Relaxed point defects in KTeBiO6 (P312)

Each is one defect in a periodic cell, named by the atoms that it adds and removes. Nearby atoms may have rearranged, and its site needn't be the most stable one. Unless it was free, the lattice is the bulk crystal's, which may come from another functional.

O in place of one Bi atom (Bi7K8O49Te8, charge +1, atomic moments summing to 1.7 μB), loosely relaxed in r2SCAN:
72
Lattice="-5.4116 -9.3732 0 -10.8233 0 0 0 0 -11.8773" pbc="T T T"
O -11.709 -7.495 -10.36
O -11.408 -4.751 -10.314
O -9.155 -6.367 -10.164
O -9.111 -2.93 -10.139
O -3.305 -0.068 -10.073
O -3.572 -2.813 -10.009
O -6.568 -1.893 -9.97
O -1.094 -1.633 -10
O -6.227 -7.525 -9.879
O -5.905 -4.893 -9.876
O -3.619 -6.154 -9.657
O -8.464 -0.013 -9.499
Te -10.86 -6.304 -9.255
Bi -10.969 -3.202 -8.992
Bi -8.126 -7.744 -8.928
O -13.531 -6.966 -8.935
Te -8.111 -1.975 -8.893
Te -2.704 -1.469 -8.902
Bi -5.256 -3.213 -8.805
Te -5.395 -6.317 -8.594
O -7.772 -0.013 -8.276
O -12.623 -6.159 -8.187
O -10.035 -7.535 -7.987
O -10.34 -4.906 -7.947
O -1.827 -2.8 -7.785
O -9.651 -1.907 -7.811
O -4.31 -1.64 -7.801
O -2.117 -0.048 -7.753
O -7.11 -6.358 -7.702
O -7.11 -2.94 -7.651
O -4.555 -7.531 -7.521
O -4.829 -4.785 -7.508
K -10.757 -9.285 -5.895
K -13.458 -4.768 -5.874
K -8.261 -4.727 -5.857
K -10.848 -0.073 -5.895
O -6.338 -7.568 -4.103
O -11.757 -7.525 -4.103
O -9.246 -6.48 -4.1
O -3.846 -6.41 -4.08
O -11.396 -4.822 -4.103
O -6.09 -4.839 -4.113
O -3.628 -2.898 -4.114
O -9.042 -2.835 -4.086
O -1.129 -1.788 -4.093
O -6.547 -1.72 -4.124
O -3.345 -0.176 -4.103
O -8.747 -0.111 -4.108
Bi -8.116 -7.873 -2.974
Bi -13.527 -7.804 -2.964
Te -10.802 -6.276 -2.957
Te -5.429 -6.274 -2.977
Bi -5.428 -3.145 -3.014
Te -8.113 -1.553 -2.976
Te -2.702 -1.622 -2.977
Bi -10.797 -3.147 -2.936
O -7.18 -2.829 -1.859
O -4.273 -1.788 -1.858
O -9.889 -7.57 -1.838
O -4.475 -7.522 -1.825
O -6.99 -6.478 -1.845
O -12.384 -6.405 -1.849
O -10.136 -4.837 -1.831
O -4.836 -4.817 -1.838
O -1.771 -2.89 -1.837
O -9.682 -1.714 -1.834
O -2.059 -0.177 -1.849
O -7.479 -0.116 -1.837
K -5.476 -9.3 -0.052
K -2.772 -4.752 -0.071
K -7.968 -4.715 -0.083
K -5.391 -0.09 -0.053

O in place of one Bi atom (Bi7K8O49Te8, charge -1, atomic moments summing to 1.7 μB), loosely relaxed in r2SCAN:
72
Lattice="-5.4116 -9.3732 0 -10.8233 0 0 0 0 -11.8773" pbc="T T T"
K -5.464 -9.337 -11.854
K -10.891 -9.322 -11.785
K -8.1 -4.587 -11.781
K -13.502 -4.923 -11.707
O -11.734 -7.233 -10.263
O -11.198 -4.544 -10.26
O -14.72 -7.001 -10.12
O -9.168 -6.37 -10.092
O -5.792 -5.05 -10.093
O -9.012 -2.47 -10.091
O -14.203 -9.22 -10.046
O -3.559 -2.897 -10.025
O -6.46 -1.797 -10.04
O -1.145 -1.57 -9.974
O -3.447 -0.149 -9.974
O -6.41 -7.663 -9.922
O -13.994 -8.004 -9.404
Te -10.824 -6.097 -9.093
Bi -5.36 -3.273 -8.952
Bi -8.222 -7.811 -8.868
Bi -10.758 -2.974 -8.94
Te -2.735 -1.566 -8.858
Te -7.952 -1.521 -8.77
Te -5.429 -6.443 -8.745
O -12.457 -6.098 -8.191
O -10.01 -7.405 -7.855
O -10.132 -4.703 -7.897
O -7.19 -3.075 -7.896
O -7.101 -6.362 -7.782
O -4.739 -4.898 -7.764
O -1.723 -2.809 -7.774
O -4.296 -1.865 -7.758
O -9.596 -1.713 -7.71
O -7.268 -0.223 -7.75
O -2.221 -0.108 -7.677
O -4.621 -7.597 -7.594
K -10.78 -9.33 -6.015
K -13.489 -4.828 -6.043
K -8.188 -4.684 -5.955
K -10.84 -0.052 -5.944
O -11.76 -7.54 -4.095
O -6.346 -7.539 -4.082
O -9.255 -6.428 -4.075
O -3.852 -6.41 -4.074
O -11.462 -4.821 -4.084
O -6.088 -4.814 -4.07
O -9.056 -2.865 -4.051
O -3.637 -2.875 -4.085
O -1.136 -1.753 -4.073
O -6.563 -1.731 -4.073
O -8.799 -0.141 -4.06
O -3.344 -0.137 -4.094
Bi -13.543 -7.824 -2.97
Bi -8.123 -7.83 -2.954
Te -10.829 -6.269 -2.956
Te -5.427 -6.254 -2.952
Bi -5.421 -3.132 -2.958
Te -2.717 -1.587 -2.962
Bi -10.839 -3.147 -2.927
Te -8.131 -1.574 -2.939
O -9.908 -7.556 -1.832
O -4.494 -7.534 -1.829
O -12.407 -6.427 -1.843
O -7.001 -6.421 -1.825
O -10.181 -4.833 -1.817
O -4.775 -4.813 -1.826
O -1.807 -2.873 -1.821
O -7.192 -2.845 -1.812
O -9.703 -1.741 -1.807
O -4.3 -1.712 -1.85
O -7.484 -0.123 -1.827
O -2.062 -0.143 -1.84

O in place of one Bi atom (Bi7K8O49Te8, charge -3), loosely relaxed in r2SCAN:
72
Lattice="-5.4116 -9.3732 0 -10.8233 0 0 0 0 -11.8773" pbc="T T T"
K -13.536 -4.764 -11.776
K -5.453 -0.051 -11.79
K -8.242 -4.743 -11.735
K -15.982 -9.199 -11.629
O -4.234 -6.469 -10.527
O -6.742 -7.471 -10.301
O -13.628 -9.245 -10.116
O -9.58 -6.591 -10.105
O -6.21 -4.792 -10.06
O -11.449 -4.711 -10.057
O -8.973 -2.481 -10.054
O -11.907 -7.638 -10.045
O -3.579 -2.935 -9.961
O -1.135 -1.656 -9.988
O -6.384 -1.717 -9.87
O -3.495 -0.234 -9.943
O -13.296 -7.97 -9.609
Te -5.47 -6.43 -9.152
Bi -8.278 -7.825 -8.93
Bi -5.402 -3.286 -8.862
Bi -10.712 -3.046 -8.929
Te -11 -6.21 -8.822
Te -2.715 -1.62 -8.832
Te -7.938 -1.429 -8.688
O -4.795 -7.845 -8.221
O -7.092 -6.411 -7.938
O -4.753 -5.034 -7.907
O -10.003 -4.762 -7.917
O -7.194 -2.979 -7.755
O -9.972 -7.484 -7.715
O -12.43 -6.172 -7.736
O -1.658 -2.822 -7.739
O -9.635 -1.703 -7.706
O -2.18 -0.119 -7.732
O -4.225 -1.945 -7.647
O -7.373 -0.204 -7.494
K -16.127 -9.211 -6.098
K -8.106 -4.789 -6.002
K -2.789 -4.676 -6.036
K -5.343 -0.006 -5.967
O -11.722 -7.555 -4.067
O -6.346 -7.509 -4.085
O -9.245 -6.407 -4.053
O -3.844 -6.409 -4.102
O -11.477 -4.822 -4.081
O -6.049 -4.797 -4.086
O -9.014 -2.875 -4.063
O -3.616 -2.818 -4.081
O -6.541 -1.708 -4.062
O -1.12 -1.696 -4.08
O -8.786 -0.149 -4.069
O -3.348 -0.108 -4.053
Bi -13.532 -7.823 -2.974
Te -5.405 -6.24 -2.961
Bi -10.823 -3.126 -2.964
Bi -8.104 -7.806 -2.911
Te -10.825 -6.255 -2.946
Bi -5.397 -3.115 -2.943
Te -8.117 -1.574 -2.939
Te -2.688 -1.551 -2.943
O -4.499 -7.543 -1.857
O -9.906 -7.528 -1.801
O -12.405 -6.41 -1.839
O -6.973 -6.365 -1.824
O -10.186 -4.813 -1.819
O -4.729 -4.812 -1.84
O -7.189 -2.851 -1.807
O -1.789 -2.863 -1.837
O -9.688 -1.73 -1.814
O -4.258 -1.705 -1.813
O -7.477 -0.128 -1.817
O -2.019 -0.126 -1.804

O in place of one Bi atom (Bi7K8O49Te8, charge +2, atomic moments summing to 2.5 μB), loosely relaxed in r2SCAN:
72
Lattice="-5.4116 -9.3732 0 -10.8233 0 0 0 0 -11.8773" pbc="T T T"
O -11.681 -7.536 -10.289
O -9.215 -6.404 -10.151
O -11.433 -4.783 -10.25
O -9.118 -2.963 -10.12
O -3.313 -0.054 -10.069
O -3.577 -2.8 -10.019
O -6.582 -1.869 -9.987
O -1.096 -1.623 -10.005
O -6.226 -7.503 -9.915
O -5.923 -4.837 -9.938
O -3.607 -6.179 -9.683
O -8.517 -0.005 -9.461
Te -10.842 -6.247 -9.129
Bi -10.964 -3.173 -8.98
Bi -8.119 -7.758 -8.921
O -13.531 -6.992 -8.93
Te -8.115 -1.969 -8.894
Te -2.703 -1.466 -8.906
Bi -5.266 -3.17 -8.826
Te -5.399 -6.244 -8.709
O -7.734 -0.006 -8.315
O -12.632 -6.185 -8.16
O -10.016 -7.513 -7.929
O -10.321 -4.854 -7.882
O -1.831 -2.798 -7.789
O -9.647 -1.89 -7.799
O -4.308 -1.62 -7.804
O -2.095 -0.044 -7.758
O -7.026 -6.403 -7.691
O -7.106 -2.967 -7.675
O -4.559 -7.547 -7.561
O -4.795 -4.794 -7.576
K -10.765 -9.306 -5.836
K -13.462 -4.726 -5.822
K -8.227 -4.734 -5.81
K -10.854 -0.118 -5.821
O -6.344 -7.569 -4.109
O -11.762 -7.521 -4.109
O -9.253 -6.487 -4.1
O -3.85 -6.422 -4.1
O -11.4 -4.823 -4.102
O -6.086 -4.843 -4.121
O -3.635 -2.89 -4.116
O -9.047 -2.834 -4.091
O -1.133 -1.799 -4.093
O -6.549 -1.727 -4.12
O -3.334 -0.177 -4.106
O -8.744 -0.115 -4.111
Bi -8.118 -7.873 -2.971
Bi -13.53 -7.805 -2.971
Te -10.809 -6.276 -2.958
Te -5.428 -6.277 -2.986
Bi -5.429 -3.155 -3.016
Te -8.115 -1.556 -2.974
Te -2.703 -1.625 -2.975
Bi -10.799 -3.153 -2.936
O -7.177 -2.828 -1.854
O -4.272 -1.8 -1.857
O -9.893 -7.567 -1.834
O -4.475 -7.523 -1.835
O -6.986 -6.483 -1.846
O -12.388 -6.415 -1.846
O -10.147 -4.841 -1.827
O -4.832 -4.824 -1.846
O -1.767 -2.884 -1.831
O -9.682 -1.723 -1.832
O -2.073 -0.177 -1.842
O -7.485 -0.114 -1.837
K -5.469 -9.317 -0.11
K -8.008 -4.721 -0.135
K -2.77 -4.711 -0.124
K -5.384 -0.132 -0.124

O in place of one Bi atom (Bi7K8O49Te8, charge -2, atomic moments summing to 0.9 μB), loosely relaxed in r2SCAN:
72
Lattice="-5.4116 -9.3732 0 -10.8233 0 0 0 0 -11.8773" pbc="T T T"
K -13.517 -4.746 -11.769
K -5.456 -0.037 -11.775
K -8.246 -4.736 -11.698
K -16.003 -9.239 -11.624
O -4.166 -6.514 -10.463
O -6.711 -7.481 -10.275
O -13.644 -9.219 -10.133
O -11.952 -7.608 -10.067
O -9.592 -6.602 -10.113
O -6.114 -4.836 -10.109
O -11.441 -4.702 -10.067
O -8.988 -2.458 -10.072
O -3.578 -2.928 -9.976
O -1.142 -1.651 -9.994
O -3.496 -0.227 -9.951
O -6.4 -1.725 -9.9
O -13.321 -7.948 -9.607
Te -5.48 -6.442 -9.096
Bi -8.287 -7.826 -8.931
Bi -5.396 -3.28 -8.885
Bi -10.721 -3.036 -8.931
Te -11.004 -6.196 -8.823
Te -2.718 -1.613 -8.837
Te -7.944 -1.437 -8.707
O -4.751 -7.839 -8.192
O -7.103 -6.41 -7.926
O -4.766 -5.023 -7.897
O -10.005 -4.753 -7.923
O -12.443 -6.163 -7.751
O -7.204 -3.004 -7.801
O -9.982 -7.474 -7.719
O -1.666 -2.815 -7.742
O -4.234 -1.943 -7.661
O -9.632 -1.704 -7.714
O -2.187 -0.112 -7.733
O -7.366 -0.215 -7.519
K -16.136 -9.235 -6.102
K -2.796 -4.671 -6.051
K -8.112 -4.778 -6.016
K -5.34 -0.005 -5.989
O -11.727 -7.558 -4.058
O -6.345 -7.517 -4.073
O -3.837 -6.412 -4.086
O -11.473 -4.817 -4.075
O -6.048 -4.794 -4.07
O -9.024 -2.874 -4.061
O -3.626 -2.825 -4.072
O -6.535 -1.719 -4.061
O -1.12 -1.707 -4.074
O -8.778 -0.139 -4.066
O -9.239 -6.413 -4.049
O -3.345 -0.105 -4.05
Bi -13.529 -7.823 -2.967
Te -5.404 -6.244 -2.95
Bi -10.823 -3.128 -2.961
Bi -8.104 -7.807 -2.911
Te -10.823 -6.255 -2.942
Bi -5.399 -3.116 -2.937
Te -8.116 -1.574 -2.941
Te -2.691 -1.553 -2.94
O -9.895 -7.529 -1.802
O -4.486 -7.54 -1.842
O -12.406 -6.415 -1.835
O -6.977 -6.378 -1.816
O -10.185 -4.807 -1.817
O -4.734 -4.805 -1.832
O -7.184 -2.853 -1.809
O -1.781 -2.862 -1.836
O -9.692 -1.734 -1.82
O -4.267 -1.712 -1.812
O -7.477 -0.124 -1.819
O -2.026 -0.121 -1.805

O in place of one Te atom (Bi8K8O49Te7, charge +2), loosely relaxed in r2SCAN:
72
Lattice="-5.4116 -9.3732 0 -10.8233 0 0 0 0 -11.8773" pbc="T T T"
O -5.34 -5.303 -10.462
O -4.18 -5.762 -10.303
O -9.426 -6.517 -10.114
O -11.463 -4.664 -10.072
O -3.593 -0.411 -10.059
O -6.625 -7.767 -10.043
O -11.963 -7.389 -10.015
O -3.548 -3.085 -9.962
O -8.973 -2.79 -10.016
O -1.16 -1.679 -9.987
O -8.717 -0.083 -9.964
O -6.457 -1.793 -9.945
O -6.198 -6.788 -9.206
Bi -8.598 -8.076 -8.997
Te -10.959 -6.118 -8.941
Bi -5.432 -3.325 -8.866
Bi -10.747 -3.032 -8.905
Te -2.737 -1.742 -8.874
Te -8.031 -1.542 -8.856
Bi -13.572 -7.775 -8.719
O -7.161 -6.464 -8.304
O -10.094 -4.772 -7.87
O -10.147 -7.497 -7.779
O -12.46 -6.175 -7.761
O -9.641 -1.63 -7.769
O -2.251 -0.141 -7.806
O -7.229 -2.888 -7.715
O -1.668 -2.833 -7.713
O -4.273 -1.977 -7.718
O -7.376 -0.09 -7.732
O -4.444 -6.611 -7.453
O -4.312 -5.344 -7.537
K -8.173 -4.687 -5.825
K -5.349 -0.078 -5.838
K -0.101 -0.053 -5.83
K -13.329 -4.527 -5.735
O -11.701 -7.539 -4.087
O -6.322 -7.489 -4.083
O -3.815 -6.388 -4.114
O -11.41 -4.832 -4.07
O -6.027 -4.785 -4.093
O -9.053 -2.845 -4.116
O -3.645 -2.786 -4.107
O -1.137 -1.763 -4.12
O -6.549 -1.741 -4.129
O -8.76 -0.116 -4.137
O -3.289 -0.072 -4.09
O -9.213 -6.4 -4.026
Bi -13.512 -7.808 -3.01
Te -5.378 -6.222 -2.958
Bi -10.815 -3.134 -2.97
Bi -5.4 -3.095 -2.964
Te -8.113 -1.564 -3.009
Te -2.692 -1.535 -2.973
Bi -8.072 -7.789 -2.914
Te -10.8 -6.27 -2.921
O -7.185 -2.827 -1.857
O -1.758 -2.804 -1.854
O -9.673 -1.738 -1.866
O -7.493 -0.121 -1.882
O -9.856 -7.527 -1.784
O -4.444 -7.506 -1.845
O -12.38 -6.458 -1.827
O -6.932 -6.393 -1.794
O -10.221 -4.799 -1.786
O -4.735 -4.772 -1.833
O -4.266 -1.686 -1.846
O -2.014 -0.114 -1.83
K -13.322 -4.597 -0.182
K -8.194 -4.646 -0.097
K -10.724 -0.083 -0.095
K -5.574 -0.003 -0.072

O in place of one Te atom (Bi8K8O49Te7, charge -2), loosely relaxed in r2SCAN:
72
Lattice="-5.4116 -9.3732 0 -10.8233 0 0 0 0 -11.8773" pbc="T T T"
K -16.166 -9.319 -11.757
K -8.093 -4.77 -11.749
K -2.808 -4.694 -11.749
K -10.853 -9.367 -11.645
O -6.467 -7.137 -10.489
O -5.645 -4.944 -10.463
O -4.151 -6.722 -10.429
O -8.584 -9.294 -10.082
O -12.069 -7.45 -10.064
O -9.457 -6.444 -10.114
O -3.567 -2.7 -10.077
O -6.472 -2.009 -10.061
O -8.677 -0.245 -10.057
O -11.586 -4.763 -10.024
O -9.027 -2.938 -10.019
O -1.061 -1.652 -10.027
O -5.425 -6.252 -9.898
Te -10.969 -6.274 -8.933
Bi -10.83 -3.12 -8.901
Te -8.032 -1.658 -8.912
Te -2.673 -1.435 -8.929
Bi -13.737 -7.864 -8.768
Bi -8.087 -7.607 -8.839
Bi -5.267 -3.273 -8.796
O -10.048 -7.595 -7.89
O -4.264 -1.568 -7.872
O -7.338 -0.213 -7.865
O -12.478 -6.402 -7.765
O -10.26 -4.835 -7.797
O -7.151 -2.918 -7.767
O -1.762 -2.74 -7.772
O -9.625 -1.784 -7.773
O -2.019 -0.029 -7.801
O -7.213 -6.267 -7.737
O -4.581 -4.705 -7.67
O -15.239 -7.714 -7.541
K -10.819 -9.37 -6.019
K -13.483 -4.69 -5.977
K -8.164 -4.661 -5.989
K -0.051 -0.084 -5.981
O -6.344 -7.56 -4.051
O -3.839 -6.407 -4.058
O -6.084 -4.81 -4.064
O -11.747 -7.554 -4.041
O -9.256 -6.423 -4.034
O -11.472 -4.823 -4.035
O -9.064 -2.853 -4.042
O -3.638 -2.862 -4.037
O -6.557 -1.722 -4.047
O -1.146 -1.747 -4.03
O -8.785 -0.132 -4.048
O -3.369 -0.139 -4.034
Te -5.424 -6.254 -2.953
Bi -13.541 -7.818 -2.937
Bi -8.123 -7.829 -2.919
Te -10.827 -6.271 -2.911
Bi -10.834 -3.144 -2.903
Bi -5.43 -3.135 -2.934
Te -8.133 -1.569 -2.922
Te -2.721 -1.582 -2.907
O -9.905 -7.556 -1.786
O -4.501 -7.537 -1.821
O -12.41 -6.415 -1.803
O -6.999 -6.404 -1.828
O -10.171 -4.825 -1.79
O -4.768 -4.815 -1.829
O -7.213 -2.863 -1.809
O -1.798 -2.871 -1.786
O -9.708 -1.724 -1.796
O -4.302 -1.732 -1.792
O -7.481 -0.126 -1.799
O -2.054 -0.138 -1.796

O in place of one Te atom (Bi8K8O49Te7, charge +1, atomic moments summing to 0.9 μB), loosely relaxed in r2SCAN:
72
Lattice="-5.4116 -9.3732 0 -10.8233 0 0 0 0 -11.8773" pbc="T T T"
K -11.035 -9.362 -11.839
O -5.445 -5.521 -11.329
O -4.374 -6.045 -11.038
O -8.545 -0.218 -10.199
O -3.553 -0.357 -10.081
O -11.935 -7.372 -10.005
O -9.389 -6.478 -9.968
O -11.408 -4.69 -10.042
O -3.523 -3.099 -10.025
O -8.905 -2.931 -9.969
O -6.407 -1.904 -10.006
O -1.132 -1.712 -10.041
O -6.573 -7.612 -9.908
Te -2.737 -1.774 -8.954
Bi -8.611 -8.074 -8.907
Bi -13.733 -7.78 -8.93
O -6.129 -6.811 -8.913
Bi -5.452 -3.405 -8.861
Bi -10.704 -3.035 -8.908
Te -7.979 -1.526 -8.932
Te -11.029 -6.137 -8.833
O -7.085 -6.599 -7.97
O -9.667 -1.528 -7.895
O -7.447 0.001 -7.855
O -12.572 -6.198 -7.766
O -10.189 -4.767 -7.755
O -4.248 -2.001 -7.781
O -2.226 -0.178 -7.825
O -10.176 -7.521 -7.689
O -1.642 -2.8 -7.743
O -7.188 -2.703 -7.665
O -4.736 -5.621 -6.753
O -4.757 -6.817 -6.475
K -5.47 -0.166 -5.966
K -8.158 -4.566 -5.9
K -10.903 -0.162 -5.909
K -13.257 -4.433 -5.829
O -11.682 -7.53 -4.104
O -6.27 -7.464 -4.113
O -9.188 -6.353 -4.085
O -3.753 -6.324 -4.082
O -11.396 -4.798 -4.1
O -6.003 -4.746 -4.091
O -9.037 -2.803 -4.11
O -3.63 -2.763 -4.097
O -6.536 -1.702 -4.085
O -1.133 -1.745 -4.138
O -8.758 -0.094 -4.113
O -3.282 -0.043 -4.128
Bi -13.484 -7.789 -3.004
Bi -8.048 -7.75 -2.975
Te -10.773 -6.246 -2.969
Te -5.343 -6.186 -2.973
Bi -10.807 -3.103 -2.984
Te -8.105 -1.536 -2.974
Te -2.684 -1.489 -2.987
Bi -5.379 -3.061 -2.942
O -4.433 -7.484 -1.857
O -12.347 -6.42 -1.855
O -4.672 -4.741 -1.857
O -1.74 -2.749 -1.86
O -7.48 -0.093 -1.853
O -1.98 -0.062 -1.873
O -9.82 -7.49 -1.829
O -6.916 -6.346 -1.84
O -10.207 -4.774 -1.824
O -7.176 -2.817 -1.836
O -9.668 -1.727 -1.844
O -4.25 -1.627 -1.849
K -8.262 -4.658 -0.053
K -13.151 -4.517 -0.117
K -10.724 -0.092 -0.045

O in place of one Te atom (Bi8K8O49Te7, charge -1, atomic moments summing to 0.8 μB), loosely relaxed in r2SCAN:
72
Lattice="-5.4116 -9.3732 0 -10.8233 0 0 0 0 -11.8773" pbc="T T T"
K -16.186 -9.346 -11.808
K -8.125 -4.759 -11.811
K -2.765 -4.685 -11.815
K -10.839 -9.356 -11.723
O -6.438 -7.152 -10.43
O -4.145 -6.708 -10.438
O -5.66 -4.946 -10.429
O -9.395 -6.444 -10.067
O -6.498 -1.967 -10.078
O -8.699 -0.217 -10.054
O -8.63 -9.336 -10.027
O -12.007 -7.483 -10.029
O -11.564 -4.792 -10.009
O -9.045 -2.927 -10.026
O -3.588 -2.769 -10.035
O -1.099 -1.676 -10.004
O -5.403 -6.264 -9.871
Te -10.936 -6.281 -8.903
Bi -5.326 -3.269 -8.85
Bi -10.836 -3.135 -8.89
Te -8.064 -1.645 -8.926
Te -2.69 -1.471 -8.891
Bi -13.713 -7.861 -8.771
Bi -8.066 -7.629 -8.813
O -9.984 -7.571 -7.828
O -10.245 -4.833 -7.777
O -7.163 -2.944 -7.802
O -1.784 -2.782 -7.758
O -9.638 -1.781 -7.774
O -4.286 -1.682 -7.816
O -7.373 -0.221 -7.842
O -2.049 -0.049 -7.754
O -12.457 -6.418 -7.746
O -7.159 -6.253 -7.693
O -4.434 -7.585 -7.597
O -4.702 -4.79 -7.61
K -10.829 -9.372 -5.977
K -10.826 -0.02 -5.957
K -13.48 -4.719 -5.924
K -8.181 -4.641 -5.931
O -11.752 -7.539 -4.057
O -6.345 -7.545 -4.071
O -9.255 -6.414 -4.059
O -3.839 -6.408 -4.065
O -11.461 -4.812 -4.064
O -6.074 -4.805 -4.073
O -3.641 -2.854 -4.064
O -9.054 -2.838 -4.055
O -6.552 -1.719 -4.053
O -1.145 -1.737 -4.065
O -8.774 -0.123 -4.056
O -3.366 -0.127 -4.062
Te -5.422 -6.253 -2.959
Bi -13.538 -7.814 -2.939
Bi -8.123 -7.818 -2.943
Te -10.824 -6.258 -2.934
Bi -10.832 -3.128 -2.93
Bi -5.423 -3.13 -2.94
Te -8.125 -1.559 -2.928
Te -2.719 -1.572 -2.939
O -9.901 -7.54 -1.805
O -4.501 -7.537 -1.83
O -12.405 -6.405 -1.819
O -6.996 -6.405 -1.836
O -10.177 -4.811 -1.813
O -4.769 -4.814 -1.831
O -7.205 -2.854 -1.812
O -1.794 -2.857 -1.814
O -9.703 -1.722 -1.808
O -4.291 -1.726 -1.81
O -7.476 -0.118 -1.801
O -2.057 -0.129 -1.822

K in place of one O atom (Bi8K9O47Te8, charge +1), loosely relaxed in r2SCAN:
72
Lattice="-5.4116 -9.3732 0 -10.8233 0 0 0 0 -11.8773" pbc="T T T"
K -5.388 -6.143 -11.67
O -3.519 -2.767 -10.362
O -6.599 -1.498 -10.168
O -11.182 -4.665 -10.055
O -9.106 -2.556 -10.122
O -11.636 -7.32 -9.976
O -1.083 -1.569 -9.99
O -3.338 -0.025 -10.024
O -14.185 -9.205 -9.915
O -9.016 -6.311 -9.79
O -6.313 -7.341 -9.596
O -3.941 -6.271 -9.472
Bi -5.527 -3.232 -9.337
Te -2.781 -1.645 -9.05
Bi -10.761 -2.938 -8.857
Te -8.051 -1.408 -8.948
Te -10.689 -6.066 -8.819
Bi -13.326 -7.695 -8.741
Bi -8.183 -7.917 -8.65
Te -5.354 -6.549 -8.136
O -4.391 -1.97 -8.053
O -7.217 -2.786 -7.972
O -1.826 -2.935 -7.924
O -9.631 -1.531 -7.779
O -7.289 -0.048 -7.767
O -12.308 -6.165 -7.736
O -10.083 -4.62 -7.709
O -2.247 -0.323 -7.688
O -9.954 -7.433 -7.638
O -5.277 -4.829 -7.534
O -14.97 -7.649 -7.253
O -6.936 -6.965 -7.148
K -7.968 -4.541 -6.011
K -2.839 -4.536 -5.984
K -5.283 -0.268 -6.011
K -0.126 -0.113 -5.885
O -11.767 -7.628 -4.158
O -6.366 -7.499 -4.16
O -3.827 -6.462 -4.189
O -11.579 -4.857 -4.18
O -5.985 -4.753 -4.178
O -9.291 -6.369 -4.144
O -9.082 -2.904 -4.143
O -3.661 -2.763 -4.112
O -6.594 -1.751 -4.102
O -1.184 -1.722 -4.142
O -8.863 -0.209 -4.102
O -3.347 -0.069 -4.117
Bi -13.564 -7.899 -3.051
Te -10.896 -6.294 -3.061
Te -5.394 -6.225 -3.1
Bi -10.901 -3.167 -3.089
Bi -8.135 -7.746 -3.016
Bi -5.404 -3.092 -2.973
Te -8.166 -1.64 -2.982
Te -2.723 -1.497 -2.971
O -9.912 -7.497 -1.889
O -4.527 -7.524 -1.918
O -12.459 -6.498 -1.916
O -6.974 -6.31 -1.929
O -10.362 -4.831 -1.902
O -4.693 -4.811 -1.927
O -7.202 -2.915 -1.858
O -1.785 -2.78 -1.87
O -9.717 -1.89 -1.856
O -4.3 -1.664 -1.851
O -7.556 -0.182 -1.855
O -2.048 -0.045 -1.872
K -10.813 -9.254 -0.016
K -13.073 -4.592 -0.04
K -8.632 -4.475 -0.034
K -10.703 -0.274 -0.047

K in place of one O atom (Bi8K9O47Te8, charge +3), relaxed in r2SCAN:
72
Lattice="-5.4116 -9.3732 0 -10.8233 0 0 0 0 -11.8773" pbc="T T T"
K -5.416 -5.92 -11.796
O -9.1 -2.762 -10.081
O -6.565 -1.795 -10.09
O -1.164 -1.819 -10.064
O -11.559 -7.495 -9.994
O -11.309 -4.796 -10.014
O -8.733 -0.005 -10.019
O -9.036 -6.334 -9.859
O -3.708 -2.882 -9.909
O -3.341 -0.12 -9.941
O -6.282 -7.382 -9.813
O -3.848 -6.417 -9.71
Te -8.158 -1.53 -8.967
Bi -13.286 -7.831 -8.851
Te -2.64 -1.57 -8.871
Te -10.691 -6.188 -8.834
Bi -10.799 -3.11 -8.848
Bi -8.113 -7.859 -8.741
Bi -5.41 -2.853 -8.703
Te -5.269 -6.575 -8.413
O -5.044 -4.778 -7.911
O -12.299 -6.356 -7.754
O -7.277 -2.899 -7.825
O -1.767 -2.872 -7.757
O -9.68 -1.648 -7.799
O -7.289 -0.211 -7.85
O -1.896 -0.166 -7.78
O -9.855 -7.491 -7.657
O -10.104 -4.74 -7.709
O -4.187 -1.616 -7.641
O -14.97 -7.664 -7.424
O -6.848 -6.716 -7.386
K -2.742 -4.663 -5.872
K -10.864 -9.298 -5.794
K -8.155 -4.696 -5.833
K -10.834 -0.049 -5.799
O -3.873 -6.54 -4.256
O -5.963 -4.725 -4.3
O -6.471 -7.445 -4.231
O -3.626 -2.723 -4.17
O -11.843 -7.536 -4.091
O -9.384 -6.332 -4.1
O -11.6 -4.793 -4.117
O -9.09 -2.88 -4.107
O -6.61 -1.716 -4.135
O -1.163 -1.646 -4.124
O -8.846 -0.189 -4.062
O -3.377 -0.014 -4.135
Te -5.435 -6.209 -3.194
Bi -5.389 -3.07 -3.072
Bi -13.618 -7.875 -2.981
Bi -8.198 -7.695 -3.006
Te -10.964 -6.233 -2.975
Bi -10.906 -3.102 -3.045
Te -8.148 -1.623 -2.957
Te -2.735 -1.443 -3.005
O -4.667 -4.794 -2.066
O -7.006 -6.222 -2.003
O -7.528 -9.357 -1.867
O -4.624 -7.497 -1.943
O -7.147 -2.899 -1.88
O -1.793 -2.682 -1.858
O -4.311 -1.666 -1.899
O -9.952 -7.439 -1.831
O -12.534 -6.46 -1.843
O -10.458 -4.771 -1.815
O -9.682 -1.873 -1.805
O -7.546 -0.163 -1.82
K -8.545 -4.5 -0.181
K -10.809 -9.349 -0.107
K -13.111 -4.503 -0.096
K -10.856 -0.227 -0.132
